Relaxed structures: Pm-3m TmMg(100) on Fm-3m TiC(100)

5 cells of TmMg(100) on 8 of TiC(100), with [02-1] along [001]; the film is strained by +3.6% and +3.6% in the plane and −4.0% along its normal. The learned potential PET-MAD placed the film on the substrate, for up to three pairs of terminations. DFT then relaxed up to 6 Å on each side of the interface, with the rest of the substrate held and the rest of the film rigid, and the same atoms of each slab alone.

The interface (48 C, 20 Mg, 48 Ti and 20 Tm atoms), relaxed in r2SCAN+rVV10:
136
Lattice="6.1178 6.1178 0 -6.1178 6.1178 0 0 0 40.32" pbc="T T F"
C -0.001 0 7.057
C -3.06 3.059 7.057
C -0.001 3.059 7.057
C 3.058 3.059 7.057
C -3.06 6.118 7.057
C -0.001 6.118 7.057
C 3.058 6.118 7.057
C -0.001 9.177 7.057
Ti -1.531 1.53 7.157
Ti 1.528 1.53 7.157
Ti -4.59 4.589 7.157
Ti -1.531 4.589 7.157
Ti 1.528 4.589 7.157
Ti 4.587 4.589 7.157
Ti -1.531 7.648 7.157
Ti 1.528 7.648 7.157
Ti -0.001 0.002 9.246
C 1.528 1.529 9.23
Ti -3.06 3.061 9.246
Ti -0.001 3.061 9.246
Ti 3.058 3.061 9.246
C -1.531 4.588 9.23
C 1.528 4.588 9.23
C 4.587 4.588 9.23
Ti -3.06 6.12 9.246
Ti -0.001 6.12 9.246
Ti 3.058 6.12 9.246
C -1.531 7.647 9.23
C 1.528 7.647 9.23
C 4.587 7.647 9.23
Ti -0.001 9.178 9.246
C 1.528 10.706 9.23
C 0 -0.001 11.383
Ti -1.53 1.532 11.391
Ti 1.528 1.532 11.391
C -3.059 3.058 11.383
C 0 3.058 11.383
C 3.059 3.058 11.383
Ti -4.589 4.591 11.391
Ti -1.53 4.591 11.391
Ti 1.528 4.591 11.391
Ti 4.587 4.591 11.391
C -3.059 6.117 11.383
C 0 6.117 11.383
C 3.058 6.117 11.383
Ti -1.53 7.65 11.391
Ti 1.528 7.649 11.391
C 0 9.176 11.383
C 1.523 1.538 13.55
Ti -0.004 3.067 13.529
Ti 3.057 3.076 13.527
Ti -3.055 6.122 13.515
Ti 0.009 6.129 13.534
Ti 3.055 6.126 13.545
Ti 6.109 6.122 13.531
Ti 0.007 9.181 13.529
Ti 3.061 9.171 13.536
C -4.583 4.587 13.558
C -1.524 4.595 13.561
C 1.528 4.599 13.566
C 4.587 4.597 13.566
C 4.584 7.647 13.563
C -1.524 7.661 13.556
C 1.534 7.651 13.566
Ti 1.515 1.544 15.626
Ti -4.572 4.59 15.645
Ti -1.517 7.679 15.64
C -3.037 3.071 15.744
C -0.01 3.072 15.728
C 3.043 3.075 15.713
Ti -1.522 4.603 15.651
Ti 1.517 4.617 15.683
Ti 4.583 4.598 15.675
C -3.052 6.141 15.666
Ti 4.583 7.641 15.69
Ti 1.542 7.654 15.7
C 0.01 9.195 15.735
C 0.008 12.222 15.724
C -0.008 6.144 15.755
C 3.057 6.119 15.777
Ti -3.052 6.196 17.628
Ti 2.994 3.046 17.722
Ti -0.014 3.046 17.751
Ti -3.004 3.076 17.797
Ti -6.06 6.085 17.75
Ti -0.051 6.198 17.817
Ti 0.03 9.205 17.765
C 1.505 1.52 17.904
Ti 3.05 6.098 17.877
C -1.502 1.512 17.982
C -4.499 4.604 18.035
C 1.5 4.576 18.027
C -1.568 7.725 17.98
C 1.531 7.678 17.991
C -1.523 4.66 18.104
C -1.515 10.707 18.058
Tm -3.032 5.277 20.098
Tm -0.964 1.118 20.233
Tm -1.78 9.734 20.206
Tm 0.779 4.583 20.263
Tm 1.677 8.077 20.284
Mg 1.855 1.998 21.957
Mg -0.77 6.957 22.002
Mg 3.043 5.846 22.137
Mg 0.558 10.776 22.069
Mg -1.923 3.315 22.188
Tm -0.629 0.908 23.825
Tm 0.579 4.548 23.774
Tm -3.114 5.784 23.813
Tm 1.715 8.245 23.813
Tm -1.896 9.452 23.773
Mg 1.779 2.117 25.552
Mg -1.892 3.341 25.552
Mg 3.002 5.788 25.552
Mg -0.668 7.012 25.552
Mg 0.555 10.682 25.552
Tm -0.668 0.894 27.345
Tm 0.555 4.564 27.345
Tm -3.115 5.788 27.345
Tm 1.779 8.235 27.345
Tm -1.892 9.459 27.345
Mg 1.78 2.117 29.169
Mg -1.89 3.341 29.169
Mg 3.004 5.788 29.169
Mg -0.667 7.011 29.169
Mg 0.557 10.682 29.169
Tm -0.669 0.893 31.04
Tm 0.555 4.563 31.04
Tm -3.116 5.787 31.04
Tm 1.778 8.234 31.04
Tm -1.892 9.457 31.04
Mg 1.781 2.114 32.934
Mg -1.89 3.337 32.934
Mg 3.004 5.784 32.934
Mg -0.667 7.008 32.934
Mg 0.557 10.679 32.934

The strained slab of Pm-3m TmMg(100) alone (20 Mg and 20 Tm atoms), relaxed in r2SCAN+rVV10:
40
Lattice="6.1178 6.1178 0 -6.1178 6.1178 0 0 0 25.92" pbc="T T F"
Tm -0.626 1.034 6.764
Tm 0.598 4.705 6.764
Tm -3.073 5.929 6.764
Tm 1.821 8.376 6.764
Tm -1.849 9.599 6.764
Mg 1.821 2.258 8.461
Mg -1.849 3.481 8.461
Mg 3.045 5.928 8.461
Mg -0.626 7.152 8.461
Mg 0.598 10.823 8.461
Tm -0.626 1.034 10.235
Tm 0.597 4.705 10.235
Tm -3.073 5.928 10.235
Tm 1.821 8.376 10.235
Tm -1.85 9.599 10.235
Mg 1.821 2.258 12.019
Mg -1.85 3.481 12.019
Mg 3.045 5.928 12.019
Mg -0.626 7.152 12.019
Mg 0.597 10.822 12.019
Tm -0.626 1.034 13.812
Tm 0.597 4.705 13.812
Tm -3.073 5.928 13.812
Tm 1.821 8.375 13.812
Tm -1.85 9.599 13.812
Mg 1.823 2.257 15.636
Mg -1.848 3.481 15.636
Mg 3.046 5.928 15.636
Mg -0.625 7.151 15.636
Mg 0.599 10.822 15.636
Tm -0.627 1.033 17.507
Tm 0.597 4.704 17.507
Tm -3.074 5.927 17.507
Tm 1.82 8.374 17.507
Tm -1.85 9.598 17.507
Mg 1.823 2.254 19.401
Mg -1.848 3.477 19.401
Mg 3.046 5.925 19.401
Mg -0.624 7.148 19.401
Mg 0.599 10.819 19.401

The interface (48 C, 20 Mg, 48 Ti and 20 Tm atoms), relaxed in r2SCAN+rVV10:
136
Lattice="6.1178 6.1178 0 -6.1178 6.1178 0 0 0 40.32" pbc="T T F"
C -0.001 0 7.381
C -3.06 3.059 7.381
C -0.001 3.059 7.381
C 3.058 3.059 7.381
C -3.06 6.118 7.381
C -0.001 6.118 7.381
C 3.058 6.118 7.381
C -0.001 9.177 7.381
Ti -1.531 1.53 7.482
Ti 1.528 1.53 7.482
Ti -4.59 4.589 7.482
Ti -1.531 4.589 7.482
Ti 1.528 4.589 7.482
Ti 4.587 4.589 7.482
Ti -1.531 7.648 7.482
Ti 1.528 7.648 7.482
Ti -0.001 0.002 9.571
C 1.528 1.529 9.555
Ti -3.06 3.061 9.571
Ti -0.001 3.061 9.571
Ti 3.058 3.061 9.571
C -1.531 4.588 9.555
C 1.528 4.588 9.555
C 4.587 4.588 9.555
Ti -3.06 6.12 9.571
Ti -0.001 6.12 9.571
Ti 3.058 6.12 9.571
C -1.531 7.647 9.555
C 1.528 7.647 9.555
C 4.587 7.647 9.555
Ti -0.001 9.178 9.571
C 1.528 10.706 9.555
C 0 -0.001 11.708
Ti -1.53 1.532 11.715
Ti 1.528 1.532 11.715
C -3.059 3.058 11.708
C 0 3.058 11.708
C 3.059 3.058 11.708
Ti -4.589 4.591 11.715
Ti -1.53 4.591 11.715
Ti 1.528 4.591 11.715
Ti 4.587 4.591 11.715
C -3.059 6.117 11.708
C 0 6.117 11.708
C 3.058 6.117 11.708
Ti -1.53 7.65 11.715
Ti 1.528 7.649 11.715
C 0 9.176 11.708
C 1.526 1.533 13.872
Ti -3.062 3.064 13.864
Ti -0.004 3.061 13.86
Ti 3.058 3.063 13.863
C -4.59 4.592 13.891
C -1.535 4.587 13.872
C 1.532 4.592 13.877
C 4.593 4.594 13.888
Ti -3.063 6.119 13.865
Ti 0 6.124 13.865
Ti 3.06 6.124 13.862
Ti 6.115 6.118 13.86
C 4.585 7.648 13.895
C -1.53 7.654 13.872
C 1.531 7.654 13.879
Ti 0.001 9.184 13.862
Ti 1.518 1.528 15.997
C -0.01 3.06 16.042
C 3.062 3.071 16.039
Ti -4.593 4.594 16.009
Ti -1.538 4.593 16.004
Ti 1.529 4.596 15.995
Ti 4.59 4.602 16.004
C -3.067 6.119 16.037
C 0.003 6.124 16.033
Ti 4.585 7.647 15.995
Ti -1.526 7.657 15.998
Ti 1.538 7.658 16.011
C -3.059 3.062 16.072
C 3.065 6.127 16.061
C 6.106 6.12 16.08
C 0.001 9.193 16.061
C 1.53 1.547 18.14
Ti -0.007 3.07 18.086
Ti 3.058 3.06 18.088
Ti -3.062 6.137 18.087
Ti 0.001 6.129 18.085
Ti 3.051 6.114 18.118
Ti 0.005 9.187 18.116
Ti -0.004 0.007 18.154
Ti -3.058 3.072 18.154
C -1.533 4.603 18.187
C 1.53 4.582 18.201
C 1.525 7.646 18.206
C -1.525 7.655 18.164
C -4.585 4.603 18.367
C 4.583 4.59 18.386
C -1.53 1.535 18.451
Mg -4.482 7.59 20.239
Mg -1.686 4.931 20.327
Mg -1.306 7.866 20.313
Mg 1.215 4.353 20.364
Mg 1.738 7.374 20.36
Tm 4.238 4.792 20.782
Tm 1.435 10.482 20.792
Tm -1.343 1.934 20.873
Tm 0.018 6.107 22.581
Tm -3.043 6.844 22.611
Mg -0.807 8.986 23.349
Mg 1.459 3.395 23.521
Mg -2.222 4.053 23.462
Mg 2.874 7.144 23.54
Mg 0.069 12.119 23.473
Tm -0.962 2.221 25.599
Tm 3.933 4.668 25.599
Tm 0.262 5.892 25.599
Tm -3.409 7.116 25.599
Tm 1.485 9.563 25.599
Mg 1.486 3.445 27.392
Mg -2.185 4.668 27.392
Mg -5.856 5.892 27.392
Mg 2.709 7.116 27.392
Mg -0.962 8.339 27.392
Tm -0.966 2.222 29.263
Tm 3.929 4.67 29.263
Tm 0.258 5.893 29.263
Tm -3.413 7.117 29.263
Tm 1.482 9.564 29.263
Mg 1.487 3.448 31.111
Mg -2.184 4.671 31.111
Mg -5.854 5.895 31.111
Mg 2.711 7.118 31.111
Mg -0.96 8.342 31.111
Tm -0.961 2.221 32.89
Tm 3.933 4.668 32.89
Tm 0.262 5.892 32.89
Tm -3.409 7.115 32.89
Tm 1.486 9.562 32.89

The strained slab of Pm-3m TmMg(100) alone (20 Mg and 20 Tm atoms), relaxed in r2SCAN+rVV10:
40
Lattice="6.1178 6.1178 0 -6.1178 6.1178 0 0 0 25.92" pbc="T T F"
Mg 1.463 3.508 6.678
Mg -2.208 4.731 6.678
Mg -5.878 5.955 6.678
Mg 2.687 7.178 6.678
Mg -0.984 8.402 6.678
Tm -0.984 2.284 8.566
Tm 3.91 4.731 8.566
Tm 0.239 5.955 8.566
Tm -3.431 7.179 8.566
Tm 1.463 9.626 8.566
Mg 1.463 3.508 10.351
Mg -2.208 4.732 10.351
Mg -5.879 5.955 10.351
Mg 2.686 7.179 10.351
Mg -0.984 8.402 10.351
Tm -0.985 2.285 12.109
Tm 3.91 4.732 12.109
Tm 0.239 5.955 12.109
Tm -3.432 7.179 12.109
Tm 1.462 9.626 12.109
Mg 1.463 3.508 13.902
Mg -2.208 4.732 13.902
Mg -5.879 5.955 13.902
Mg 2.686 7.179 13.902
Mg -0.985 8.402 13.902
Tm -0.989 2.286 15.774
Tm 3.906 4.733 15.774
Tm 0.235 5.957 15.774
Tm -3.436 7.18 15.774
Tm 1.459 9.627 15.774
Mg 1.464 3.511 17.621
Mg -2.207 4.735 17.621
Mg -5.877 5.958 17.621
Mg 2.688 7.182 17.621
Mg -0.983 8.405 17.621
Tm -0.984 2.284 19.401
Tm 3.91 4.732 19.401
Tm 0.239 5.955 19.401
Tm -3.432 7.179 19.401
Tm 1.463 9.626 19.401
